Relaxed structures from a DFT study of these cases:
- the reaction MoF6 → MoF5* + F* (with one of the surface's O pulled off it and onto the Mo in the product's settled form) on amorphous Ta2O5 with 4.7 OH per nm²
- the reaction O-H* + MoF6 → O-MoF5* + HF on amorphous Ta2O5 with 4.7 OH per nm²
- MoF6 adsorbed on amorphous Ta2O5 with 4.7 OH per nm²

They can include metastable forms and reference structures, such as a clean host or a free molecule. Learned potentials proposed many of the starting structures, and made any amorphous part.

A slab (F6H12MoO66Ta24), relaxed in r2SCAN+rVV10 with the first 49 atoms held:
109
Lattice="11.1278 0 0 -0.443 11.4116 0 0 0 30" pbc="T T F"
H 3.724 9.519 6
H 2.882 7.387 6.176
O 2.842 9.295 6.318
O 2.924 6.495 6.567
H 0.595 9.244 6.573
H 1.854 0.684 7.546
O 0.745 9.534 7.479
H 6.773 5.905 7.679
O 9.882 7.999 7.74
O 7.698 6.181 7.752
O 4.599 10.292 7.785
O 2.536 0.328 8.125
O 4.84 5.154 8.054
Ta 2.679 9.712 8.248
Ta 3.183 6.081 8.387
O 7.596 0.341 8.471
O 9.711 10.951 8.577
H 5.228 4.592 8.747
O 1.61 5.16 8.701
O 10.525 2.332 8.774
O 10.202 5.142 8.752
Ta 9.133 6.652 8.841
O 3.209 7.957 8.753
Ta 5.841 0.005 9.033
O 1.934 2.64 8.963
Ta 10.502 9.309 9.037
O 4.866 1.625 9.154
Ta 9.224 1.087 9.33
Ta 0.372 3.85 9.551
O 7.918 2.576 9.663
O 1.227 9.526 9.707
Ta 3.028 1.444 9.814
O 8.508 8.423 9.819
O 3.427 10.754 9.916
O -0.254 7.551 10.128
O 3.652 5.792 10.381
O 8.093 5.994 10.474
O 5.946 4.169 10.618
O 5.814 10.594 10.649
Ta 7.89 4.029 10.814
O 9.86 3.814 10.904
O 9.649 0.663 11.041
O 5.704 8.032 10.97
O 10.435 9.963 11.014
O 1.763 1.004 11.234
O 3.557 2.826 11.165
O 1.224 3.877 11.188
Ta 7.494 7.897 11.373
O 2.809 8.551 11.393
Ta 4.361 4.633 11.552
Ta 0.837 8.384 11.581
Ta 4.361 9.543 11.738
Ta -0.212 11.361 12.147
O 1.301 6.751 12.439
O 7.803 9.384 12.449
Ta 1.969 2.808 12.641
O 8.021 3.568 12.591
O 1.039 10.074 12.707
O 0.14 1.948 12.766
O 10.317 8.134 12.8
O 3.71 10.998 12.835
Ta 10.114 3.605 12.944
O 5.45 5.438 12.896
O 3.027 4.488 13.019
O 9.996 5.427 12.978
O 7.777 6.796 12.991
O 4.908 8.795 13.376
O 0.798 4.014 13.746
O 9.795 11.108 13.683
O 2.977 1.801 13.791
Ta 1.811 5.814 14.137
Ta 9.731 6.995 14.128
Ta 8.334 10.083 14.162
O 6.859 11.182 14.23
Ta 6.674 5.769 14.295
O 3.216 7.005 14.336
Ta 3.576 0.144 14.605
O 9.493 3.079 14.671
O 0.244 6.665 14.96
O 8.704 8.392 14.991
O 1.536 0.047 15.149
O 8.506 5.581 15.14
Ta 4.314 8.29 15.247
O 5.224 0.704 15.274
O 6.498 4.137 15.299
O 5.917 7.031 15.315
O 3.155 9.779 15.256
O 2.307 4.97 15.782
Ta 8.242 3.67 15.922
F 1.219 2.396 15.967
Ta 6.841 0.224 16.14
H 1.997 4.109 16.105
O 5.756 9.521 16.112
O 8.198 10.688 16.182
O 7.623 1.922 16.324
F 3.174 1.038 16.484
H 6.427 8.984 16.555
H 9.029 10.703 16.716
Mo 1.113 0.652 16.779
O 3.728 7.549 16.887
F 10.588 10.546 16.906
F 10.493 1.362 16.969
H 3.307 6.699 17.064
O 8.847 4.175 17.619
F 1.597 10.788 17.758
O 6.286 0.076 17.931
H 9.484 3.725 18.185
F 1.51 1.666 18.294
H 5.244 10.918 18.419

A slab (F6H12MoO66Ta24), relaxed in r2SCAN+rVV10 with the first 49 atoms held:
109
Lattice="11.1278 0 0 -0.443 11.4116 0 0 0 30" pbc="T T F"
H 3.724 9.519 6
H 2.882 7.387 6.176
O 2.842 9.295 6.318
O 2.924 6.495 6.567
H 0.595 9.244 6.573
H 1.854 0.684 7.546
O 0.745 9.534 7.479
H 6.773 5.905 7.679
O 9.882 7.999 7.74
O 7.698 6.181 7.752
O 4.599 10.292 7.785
O 2.536 0.328 8.125
O 4.84 5.154 8.054
Ta 2.679 9.712 8.248
Ta 3.183 6.081 8.387
O 7.596 0.341 8.471
O 9.711 10.951 8.577
H 5.228 4.592 8.747
O 1.61 5.16 8.701
O 10.525 2.332 8.774
O 10.202 5.142 8.752
Ta 9.133 6.652 8.841
O 3.209 7.957 8.753
Ta 5.841 0.005 9.033
O 1.934 2.64 8.963
Ta 10.502 9.309 9.037
O 4.866 1.625 9.154
Ta 9.224 1.087 9.33
Ta 0.372 3.85 9.551
O 7.918 2.576 9.663
O 1.227 9.526 9.707
Ta 3.028 1.444 9.814
O 8.508 8.423 9.819
O 3.427 10.754 9.916
O -0.254 7.551 10.128
O 3.652 5.792 10.381
O 8.093 5.994 10.474
O 5.946 4.169 10.618
O 5.814 10.594 10.649
Ta 7.89 4.029 10.814
O 9.86 3.814 10.904
O 9.649 0.663 11.041
O 5.704 8.032 10.97
O 10.435 9.963 11.014
O 1.763 1.004 11.234
O 3.557 2.826 11.165
O 1.224 3.877 11.188
Ta 7.494 7.897 11.373
O 2.809 8.551 11.393
Ta 0.814 8.464 11.527
Ta 4.331 4.611 11.556
Ta 4.379 9.51 11.625
Ta 0.228 0.009 12.222
O 1.261 6.748 12.372
O 7.712 9.406 12.465
O 3.777 11.187 12.535
O -0.046 2.031 12.557
O 8.006 3.532 12.588
Ta 1.962 2.706 12.718
O 10.252 8.086 12.725
O 1 9.994 12.711
O 5.395 5.472 12.913
Ta 10.04 3.594 12.973
O 2.928 4.592 12.955
O 10.001 5.439 13.003
O 7.712 6.831 13.003
O 4.778 8.937 13.35
O 3.578 2.271 13.668
O 9.701 11.111 13.69
O 1.621 0.869 13.759
O 0.792 3.923 13.809
Ta 1.675 5.84 13.94
Ta 3.467 0.363 14.1
Ta 9.661 7.026 14.098
Ta 8.188 10.169 14.164
O 6.699 11.306 14.232
Ta 6.511 5.938 14.349
O 3.036 7.058 14.354
O 9.384 3.152 14.73
O 0.188 6.687 14.922
O 8.659 8.491 14.959
O 2.898 10.03 14.974
O 8.374 5.683 15.141
Ta 4 8.505 15.181
O 5.645 7.21 15.291
O 6.323 4.339 15.372
O 4.814 0.771 15.467
O 2.367 4.982 15.802
Ta 8.089 3.783 15.924
H 3.308 5.133 15.967
Ta 6.532 0.362 16.07
O 5.455 9.678 16.073
O 7.362 2.044 16.215
O 8.005 10.773 16.166
F 0.169 4.367 16.4
F 1.819 2.566 16.517
H 6.092 9.103 16.513
O 3.366 7.959 16.869
H 8.423 10.364 16.928
H 2.812 7.318 17.33
Mo 1.629 4.099 17.541
O 8.65 4.205 17.638
F 3.486 4.293 17.751
O 6.336 0.133 17.947
H 9.534 4.249 18.045
F 1.67 5.892 18.092
H 5.447 10.868 18.458
F 0.096 4.14 18.676
F 2.017 2.916 18.904

A slab (F6H12MoO66Ta24), relaxed in r2SCAN+rVV10 with the first 49 atoms held:
109
Lattice="11.1278 0 0 -0.443 11.4116 0 0 0 30" pbc="T T F"
H 3.724 9.519 6
H 2.882 7.387 6.176
O 2.842 9.295 6.318
O 2.924 6.495 6.567
H 0.595 9.244 6.573
H 1.854 0.684 7.546
O 0.745 9.534 7.479
H 6.773 5.905 7.679
O 9.882 7.999 7.74
O 7.698 6.181 7.752
O 4.599 10.292 7.785
O 2.536 0.328 8.125
O 4.84 5.154 8.054
Ta 2.679 9.712 8.248
Ta 3.183 6.081 8.387
O 7.596 0.341 8.471
O 9.711 10.951 8.577
H 5.228 4.592 8.747
O 1.61 5.16 8.701
O 10.525 2.332 8.774
O 10.202 5.142 8.752
Ta 9.133 6.652 8.841
O 3.209 7.957 8.753
Ta 5.841 0.005 9.033
O 1.934 2.64 8.963
Ta 10.502 9.309 9.037
O 4.866 1.625 9.154
Ta 9.224 1.087 9.33
Ta 0.372 3.85 9.551
O 7.918 2.576 9.663
O 1.227 9.526 9.707
Ta 3.028 1.444 9.814
O 8.508 8.423 9.819
O 3.427 10.754 9.916
O -0.254 7.551 10.128
O 3.652 5.792 10.381
O 8.093 5.994 10.474
O 5.946 4.169 10.618
O 5.814 10.594 10.649
Ta 7.89 4.029 10.814
O 9.86 3.814 10.904
O 9.649 0.663 11.041
O 5.704 8.032 10.97
O 10.435 9.963 11.014
O 1.763 1.004 11.234
O 3.557 2.826 11.165
O 1.224 3.877 11.188
Ta 7.494 7.897 11.373
O 2.809 8.551 11.393
Ta 0.812 8.451 11.549
Ta 4.322 4.602 11.55
Ta 4.367 9.527 11.581
Ta -0.217 11.408 12.233
O 1.354 6.791 12.496
O 7.673 9.394 12.495
O 3.81 11.212 12.528
O -0.049 2.026 12.578
O 8.003 3.536 12.59
Ta 1.936 2.723 12.719
O 10.295 8.059 12.745
O 1.022 9.992 12.696
O 2.905 4.646 12.927
O 5.409 5.428 12.903
Ta 10.032 3.607 12.973
O 9.971 5.439 12.984
O 7.72 6.828 13.016
O 4.789 8.934 13.3
O 1.666 0.876 13.743
O 3.55 2.366 13.726
O 9.714 11.006 13.667
O 0.777 3.945 13.817
Ta 3.534 0.421 14.098
Ta 1.73 5.854 14.058
Ta 9.642 7.025 14.118
O 7.371 0.232 14.182
Ta 8.136 10.191 14.197
Ta 6.532 5.86 14.339
O 9.388 3.135 14.747
O 2.908 7.232 14.703
O 0.158 6.557 14.956
O 8.718 8.505 14.987
O 3.032 10.119 14.999
Ta 4.142 8.575 15.126
H 3.228 3.947 15.169
O 8.39 5.679 15.16
O 5.603 7.1 15.249
O 4.971 0.867 15.346
O 6.39 4.255 15.354
O 2.741 4.699 15.548
O 6.038 9.658 15.461
Ta 6.663 0.435 16.013
Ta 8.157 3.774 15.975
H 6.378 9.158 16.216
O 8.188 10.934 16.157
O 7.425 2.089 16.503
F 2.287 2.551 16.625
F 0.594 4.545 16.897
H 8.521 10.435 16.908
O 4.15 8.604 17.064
F 4.152 3.859 17.377
F 2.373 6.062 17.483
Mo 2.339 4.187 17.557
O 8.908 4.306 17.6
H 3.824 7.857 17.581
H 9.859 4.438 17.739
O 5.71 11.118 17.681
H 5.176 10.332 17.863
F 1.287 3.15 18.674
F 2.948 4.637 19.247

A slab (F6H12MoO66Ta24), relaxed in r2SCAN+rVV10 with the first 49 atoms held:
109
Lattice="11.1278 0 0 -0.443 11.4116 0 0 0 30" pbc="T T F"
H 3.724 9.519 6
H 2.882 7.387 6.176
O 2.842 9.295 6.318
O 2.924 6.495 6.567
H 0.595 9.244 6.573
H 1.854 0.684 7.546
O 0.745 9.534 7.479
H 6.773 5.905 7.679
O 9.882 7.999 7.74
O 7.698 6.181 7.752
O 4.599 10.292 7.785
O 2.536 0.328 8.125
O 4.84 5.154 8.054
Ta 2.679 9.712 8.248
Ta 3.183 6.081 8.387
O 7.596 0.341 8.471
O 9.711 10.951 8.577
H 5.228 4.592 8.747
O 1.61 5.16 8.701
O 10.525 2.332 8.774
O 10.202 5.142 8.752
Ta 9.133 6.652 8.841
O 3.209 7.957 8.753
Ta 5.841 0.005 9.033
O 1.934 2.64 8.963
Ta 10.502 9.309 9.037
O 4.866 1.625 9.154
Ta 9.224 1.087 9.33
Ta 0.372 3.85 9.551
O 7.918 2.576 9.663
O 1.227 9.526 9.707
Ta 3.028 1.444 9.814
O 8.508 8.423 9.819
O 3.427 10.754 9.916
O -0.254 7.551 10.128
O 3.652 5.792 10.381
O 8.093 5.994 10.474
O 5.946 4.169 10.618
O 5.814 10.594 10.649
Ta 7.89 4.029 10.814
O 9.86 3.814 10.904
O 9.649 0.663 11.041
O 5.704 8.032 10.97
O 10.435 9.963 11.014
O 1.763 1.004 11.234
O 3.557 2.826 11.165
O 1.224 3.877 11.188
Ta 7.494 7.897 11.373
O 2.809 8.551 11.393
Ta 0.806 8.482 11.527
Ta 4.329 4.609 11.559
Ta 4.382 9.495 11.615
Ta 0.228 0.021 12.221
O 1.324 6.788 12.447
O 7.691 9.401 12.476
O 3.819 11.171 12.541
O -0.035 2.034 12.571
O 7.982 3.562 12.586
Ta 1.967 2.706 12.715
O 10.253 8.057 12.698
O 1.004 9.998 12.704
O 5.405 5.459 12.9
Ta 9.994 3.562 13.022
O 2.924 4.611 12.986
O 7.729 6.81 12.996
O 10.06 5.407 13.065
O 4.751 8.858 13.329
O 3.582 2.268 13.664
O 9.718 11.092 13.685
O 1.644 0.86 13.767
O 0.824 3.887 13.878
Ta 1.633 5.846 13.974
Ta 3.502 0.347 14.1
Ta 9.638 7.038 14.104
O 7.212 0.014 14.205
Ta 8.182 10.195 14.163
Ta 6.547 5.872 14.336
O 9.315 3.078 14.689
O 2.976 6.933 14.69
O 0.17 6.749 14.926
O 2.951 10 14.946
O 8.665 8.512 14.954
O 8.399 5.704 15.175
Ta 4.066 8.475 15.191
O 6.429 4.241 15.307
O 5.659 7.132 15.267
O 4.86 0.787 15.437
H 1.236 3.868 15.851
O 5.621 9.667 15.867
Ta 6.595 0.409 16.054
Ta 8.146 3.834 16.065
O 1.491 4.748 16.18
O 8.056 10.81 16.154
O 7.449 2.052 16.335
H 6.134 9.132 16.485
F 10.21 4.15 16.686
H 8.416 10.324 16.9
O 3.693 8.222 17.032
H 3.101 7.593 17.462
F 10.441 6.364 17.558
F 1.634 6.566 17.654
O 7.93 4.384 17.841
O 6.286 0.009 17.885
F 0.915 3.209 17.943
Mo 0.562 5.038 17.871
H 5.34 10.708 18.286
H 8.618 4.527 18.507
F 10.372 4.584 19.144
F 1.599 5.031 19.38

A slab (F6H12MoO66Ta24), relaxed in r2SCAN+rVV10 with the first 49 atoms held:
109
Lattice="11.1278 0 0 -0.443 11.4116 0 0 0 30" pbc="T T F"
H 3.724 9.519 6
H 2.882 7.387 6.176
O 2.842 9.295 6.318
O 2.924 6.495 6.567
H 0.595 9.244 6.573
H 1.854 0.684 7.546
O 0.745 9.534 7.479
H 6.773 5.905 7.679
O 9.882 7.999 7.74
O 7.698 6.181 7.752
O 4.599 10.292 7.785
O 2.536 0.328 8.125
O 4.84 5.154 8.054
Ta 2.679 9.712 8.248
Ta 3.183 6.081 8.387
O 7.596 0.341 8.471
O 9.711 10.951 8.577
H 5.228 4.592 8.747
O 1.61 5.16 8.701
O 10.525 2.332 8.774
O 10.202 5.142 8.752
Ta 9.133 6.652 8.841
O 3.209 7.957 8.753
Ta 5.841 0.005 9.033
O 1.934 2.64 8.963
Ta 10.502 9.309 9.037
O 4.866 1.625 9.154
Ta 9.224 1.087 9.33
Ta 0.372 3.85 9.551
O 7.918 2.576 9.663
O 1.227 9.526 9.707
Ta 3.028 1.444 9.814
O 8.508 8.423 9.819
O 3.427 10.754 9.916
O -0.254 7.551 10.128
O 3.652 5.792 10.381
O 8.093 5.994 10.474
O 5.946 4.169 10.618
O 5.814 10.594 10.649
Ta 7.89 4.029 10.814
O 9.86 3.814 10.904
O 9.649 0.663 11.041
O 5.704 8.032 10.97
O 10.435 9.963 11.014
O 1.763 1.004 11.234
O 3.557 2.826 11.165
O 1.224 3.877 11.188
Ta 7.494 7.897 11.373
O 2.809 8.551 11.393
Ta 0.81 8.428 11.546
Ta 4.328 4.614 11.553
Ta 4.378 9.512 11.612
Ta -0.208 11.405 12.217
O 1.221 6.761 12.406
O 7.705 9.409 12.464
O 3.765 11.202 12.515
O -0.039 2.03 12.559
O 8.011 3.511 12.584
Ta 1.956 2.714 12.717
O 10.206 8.097 12.717
O 0.993 9.984 12.724
O 2.921 4.596 12.95
O 5.375 5.519 12.886
Ta 10.048 3.597 12.967
O 9.961 5.435 12.997
O 7.698 6.829 13.004
O 4.82 8.992 13.342
O 3.572 2.28 13.681
O 9.692 11.115 13.686
O 1.625 0.871 13.771
O 0.793 3.922 13.842
Ta 1.75 5.838 14.021
Ta 3.471 0.368 14.084
Ta 9.652 7.022 14.09
O 3.066 7.154 14.222
Ta 8.189 10.163 14.161
O 6.675 11.286 14.244
Ta 6.486 5.957 14.33
O 9.394 3.166 14.736
O 0.151 6.662 14.92
O 8.663 8.5 14.974
O 2.898 10.061 15.009
Ta 4.003 8.531 15.15
O 8.336 5.687 15.163
O 6.288 4.3 15.271
O 5.661 7.248 15.273
O 4.813 0.784 15.475
O 2.351 5.263 15.813
Ta 8.026 3.762 15.865
Ta 6.521 0.344 16.072
O 5.42 9.692 16.128
O 8.009 10.805 16.151
O 7.347 2.043 16.264
H 1.934 4.535 16.281
H 6.072 9.109 16.539
H 3.002 6.879 16.78
O 3.348 7.791 16.774
H 8.493 10.469 16.91
O 8.63 4.22 17.59
H 9.119 5.028 17.779
F 7.312 8.182 17.809
F 9.59 6.93 17.872
O 6.365 0.121 17.971
F 9.464 9.495 18.276
H 5.489 10.804 18.419
Mo 8.67 8.02 19.041
F 7.879 6.533 19.737
F 10.042 7.912 20.235
F 7.735 9.088 20.185

A slab (F6H12MoO66Ta24), relaxed in r2SCAN+rVV10 with the first 49 atoms held:
109
Lattice="11.1278 0 0 -0.443 11.4116 0 0 0 30" pbc="T T F"
H 3.724 9.519 6
H 2.882 7.387 6.176
O 2.842 9.295 6.318
O 2.924 6.495 6.567
H 0.595 9.244 6.573
H 1.854 0.684 7.546
O 0.745 9.534 7.479
H 6.773 5.905 7.679
O 9.882 7.999 7.74
O 7.698 6.181 7.752
O 4.599 10.292 7.785
O 2.536 0.328 8.125
O 4.84 5.154 8.054
Ta 2.679 9.712 8.248
Ta 3.183 6.081 8.387
O 7.596 0.341 8.471
O 9.711 10.951 8.577
H 5.228 4.592 8.747
O 1.61 5.16 8.701
O 10.525 2.332 8.774
O 10.202 5.142 8.752
Ta 9.133 6.652 8.841
O 3.209 7.957 8.753
Ta 5.841 0.005 9.033
O 1.934 2.64 8.963
Ta 10.502 9.309 9.037
O 4.866 1.625 9.154
Ta 9.224 1.087 9.33
Ta 0.372 3.85 9.551
O 7.918 2.576 9.663
O 1.227 9.526 9.707
Ta 3.028 1.444 9.814
O 8.508 8.423 9.819
O 3.427 10.754 9.916
O -0.254 7.551 10.128
O 3.652 5.792 10.381
O 8.093 5.994 10.474
O 5.946 4.169 10.618
O 5.814 10.594 10.649
Ta 7.89 4.029 10.814
O 9.86 3.814 10.904
O 9.649 0.663 11.041
O 5.704 8.032 10.97
O 10.435 9.963 11.014
O 1.763 1.004 11.234
O 3.557 2.826 11.165
O 1.224 3.877 11.188
Ta 7.494 7.897 11.373
O 2.809 8.551 11.393
Ta 4.362 4.638 11.554
Ta 0.834 8.394 11.575
Ta 4.38 9.506 11.703
Ta -0.259 11.358 12.166
O 1.276 6.74 12.429
Ta 1.977 2.781 12.621
O 8.02 3.505 12.576
O 7.817 9.265 12.598
O 0.135 1.94 12.745
O 1.026 10.051 12.693
O 3.692 11.033 12.735
O 10.316 8.123 12.83
O 5.417 5.481 12.889
Ta 10.086 3.544 12.95
O 3.013 4.465 13.003
O 10.004 5.37 12.972
O 7.766 6.708 12.95
O 4.855 8.825 13.372
O 9.578 11.18 13.514
O 2.974 1.842 13.849
O 0.797 3.96 13.766
Ta 1.759 5.766 14.086
Ta 9.711 6.932 14.094
O 3.225 6.9 14.23
Ta 6.621 5.83 14.303
Ta 3.43 0.038 14.434
Ta 8.402 10.002 14.377
O 6.828 10.988 14.365
O 1.333 0.085 14.727
O 9.452 3.028 14.674
O 0.215 6.611 14.954
O 8.606 8.208 15.011
O 8.439 5.504 15.118
O 2.902 9.664 15.064
O 6.373 4.145 15.222
Ta 4.151 8.246 15.211
O 5.003 0.589 15.29
O 5.851 7.109 15.307
F 10.147 10.192 15.686
Ta 8.093 3.605 15.838
O 2.302 5.021 15.799
F 0.947 2.178 16.036
Ta 6.614 0.154 16.154
O 7.469 1.837 16.17
H 1.914 4.227 16.188
O 5.356 9.541 16.28
Mo 0.756 0.328 16.392
O 7.82 10.36 16.422
F 2.807 0.572 16.455
F 10.128 0.887 16.673
H 6.047 9.023 16.714
H 3.095 6.554 16.829
O 3.508 7.434 16.794
H 8.491 10.378 17.11
F 0.86 10.166 17.167
O 8.601 4.061 17.583
O 6.202 0.19 18.005
F 1.044 0.935 18.138
H 9.024 3.525 18.259
H 5.247 11.03 18.58

A slab (H12O66Ta24), relaxed in r2SCAN+rVV10 with the first 49 atoms held:
102
Lattice="11.1278 0 0 -0.443 11.4116 0 0 0 30" pbc="T T F"
H 3.724 9.519 6
H 2.882 7.387 6.176
O 2.842 9.295 6.318
O 2.924 6.495 6.567
H 0.595 9.244 6.573
H 1.854 0.684 7.546
O 0.745 9.534 7.479
H 6.773 5.905 7.679
O 9.882 7.999 7.74
O 7.698 6.181 7.752
O 4.599 10.292 7.785
O 2.536 0.328 8.125
O 4.84 5.154 8.054
Ta 2.679 9.712 8.248
Ta 3.183 6.081 8.387
O 7.596 0.341 8.471
O 9.711 10.951 8.577
H 5.228 4.592 8.747
O 1.61 5.16 8.701
O 10.525 2.332 8.774
O 10.202 5.142 8.752
Ta 9.133 6.652 8.841
O 3.209 7.957 8.753
Ta 5.841 0.005 9.033
O 1.934 2.64 8.963
Ta 10.502 9.309 9.037
O 4.866 1.625 9.154
Ta 9.224 1.087 9.33
Ta 0.372 3.85 9.551
O 7.918 2.576 9.663
O 1.227 9.526 9.707
Ta 3.028 1.444 9.814
O 8.508 8.423 9.819
O 3.427 10.754 9.916
O -0.254 7.551 10.128
O 3.652 5.792 10.381
O 8.093 5.994 10.474
O 5.946 4.169 10.618
O 5.814 10.594 10.649
Ta 7.89 4.029 10.814
O 9.86 3.814 10.904
O 9.649 0.663 11.041
O 5.704 8.032 10.97
O 10.435 9.963 11.014
O 1.763 1.004 11.234
O 3.557 2.826 11.165
O 1.224 3.877 11.188
Ta 7.494 7.897 11.373
O 2.809 8.551 11.393
Ta 0.818 8.414 11.546
Ta 4.325 4.611 11.551
Ta 4.375 9.521 11.608
Ta -0.199 11.397 12.215
O 1.225 6.729 12.373
O 7.714 9.406 12.469
O 3.769 11.226 12.506
O -0.048 2.024 12.563
O 8.004 3.507 12.583
Ta 1.943 2.721 12.716
O 10.234 8.098 12.743
O 1.003 9.979 12.717
O 2.917 4.61 12.947
O 5.379 5.504 12.893
Ta 10.04 3.592 12.97
O 9.945 5.436 12.995
O 7.703 6.834 13.007
O 4.829 9.025 13.34
O 3.556 2.317 13.716
O 9.715 11.101 13.697
O 1.638 0.875 13.757
O 0.775 3.929 13.813
Ta 1.741 5.848 14.02
Ta 3.489 0.395 14.08
Ta 9.66 7.012 14.094
O 2.977 7.272 14.191
Ta 8.206 10.157 14.163
Ta 6.488 5.961 14.328
O 6.733 11.325 14.252
O 9.387 3.189 14.747
O 0.164 6.622 14.944
O 8.663 8.482 14.973
O 2.897 10.112 15.033
Ta 3.978 8.561 15.131
O 8.334 5.696 15.169
O 5.627 7.247 15.246
O 6.286 4.308 15.293
O 4.854 0.811 15.455
O 2.474 5.177 15.712
H 3.063 4.427 15.829
Ta 8.029 3.781 15.89
Ta 6.545 0.353 16.078
O 5.434 9.706 16.107
O 8.011 10.747 16.181
O 7.379 2.049 16.287
H 6.087 9.102 16.48
H 3.056 6.896 16.802
O 3.374 7.813 16.776
H 8.407 10.29 16.927
O 8.591 4.275 17.618
H 9.086 5.061 17.862
O 6.337 0.138 17.968
H 5.46 10.828 18.425

A slab (H12O66Ta24), relaxed in r2SCAN+rVV10 with the first 49 atoms held:
102
Lattice="11.1278 0 0 -0.443 11.4116 0 0 0 30" pbc="T T F"
H 3.724 9.519 6
H 2.882 7.387 6.176
O 2.842 9.295 6.318
O 2.924 6.495 6.567
H 0.595 9.244 6.573
H 1.854 0.684 7.546
O 0.745 9.534 7.479
H 6.773 5.905 7.679
O 9.882 7.999 7.74
O 7.698 6.181 7.752
O 4.599 10.291 7.785
O 2.536 0.328 8.125
O 4.84 5.154 8.054
Ta 2.679 9.712 8.248
Ta 3.183 6.081 8.387
O 7.596 0.341 8.471
O 9.711 10.951 8.577
H 5.228 4.593 8.747
O 1.61 5.16 8.701
O 10.525 2.332 8.774
O 10.202 5.142 8.752
Ta 9.133 6.652 8.841
O 3.209 7.957 8.753
Ta 5.841 0.005 9.033
O 1.934 2.64 8.963
Ta 10.502 9.309 9.037
O 4.866 1.625 9.154
Ta 9.224 1.087 9.33
Ta 0.371 3.85 9.551
O 7.918 2.576 9.663
O 1.227 9.525 9.707
Ta 3.028 1.444 9.814
O 8.508 8.423 9.819
O 3.427 10.754 9.916
O -0.254 7.551 10.129
O 3.652 5.793 10.381
O 8.093 5.995 10.474
O 5.946 4.169 10.618
O 5.814 10.594 10.649
Ta 7.89 4.029 10.814
O 9.86 3.814 10.904
O 9.649 0.663 11.041
O 5.704 8.032 10.97
O 10.435 9.963 11.014
O 1.763 1.004 11.234
O 3.557 2.826 11.165
O 1.224 3.877 11.188
Ta 7.494 7.897 11.373
O 2.809 8.551 11.393
Ta 4.335 4.611 11.547
Ta 0.831 8.477 11.512
Ta 4.396 9.506 11.645
Ta 0.224 0.011 12.222
O 1.209 6.716 12.308
O 7.725 9.407 12.464
O 3.74 11.208 12.511
O -0.047 2.038 12.558
O 8.014 3.521 12.588
Ta 1.963 2.696 12.727
O 10.258 8.103 12.736
O 1.004 10.001 12.714
O 5.387 5.518 12.875
Ta 10.049 3.603 12.975
O 2.942 4.577 12.97
O 9.974 5.442 12.988
O 7.717 6.834 13.004
O 4.84 9.002 13.334
O 3.54 2.247 13.705
O 9.693 11.112 13.695
O 1.59 0.859 13.764
O 0.808 3.932 13.853
Ta 1.724 5.878 13.869
Ta 3.432 0.303 14.091
Ta 9.664 7.028 14.083
O 3.072 7.117 14.13
Ta 8.189 10.157 14.164
O 6.7 11.301 14.245
Ta 6.495 5.961 14.321
O 9.399 3.167 14.742
O 0.181 6.647 14.897
O 8.666 8.486 14.972
O 2.859 10.029 15.024
O 6.29 4.286 15.242
O 8.335 5.684 15.162
Ta 3.944 8.455 15.248
O 5.652 7.224 15.284
O 4.8 0.75 15.453
Ta 8.01 3.752 15.859
O 2.376 5.417 15.928
Ta 6.498 0.326 16.067
O 5.403 9.675 16.132
O 7.347 2.023 16.248
O 7.977 10.739 16.179
H 2.733 6.295 16.37
H 1.737 5.019 16.527
H 6.088 9.091 16.476
O 3.261 7.665 16.693
H 8.384 10.303 16.931
O 8.597 4.233 17.587
H 8.73 5.128 17.909
O 6.314 0.14 17.966
H 5.424 10.833 18.417
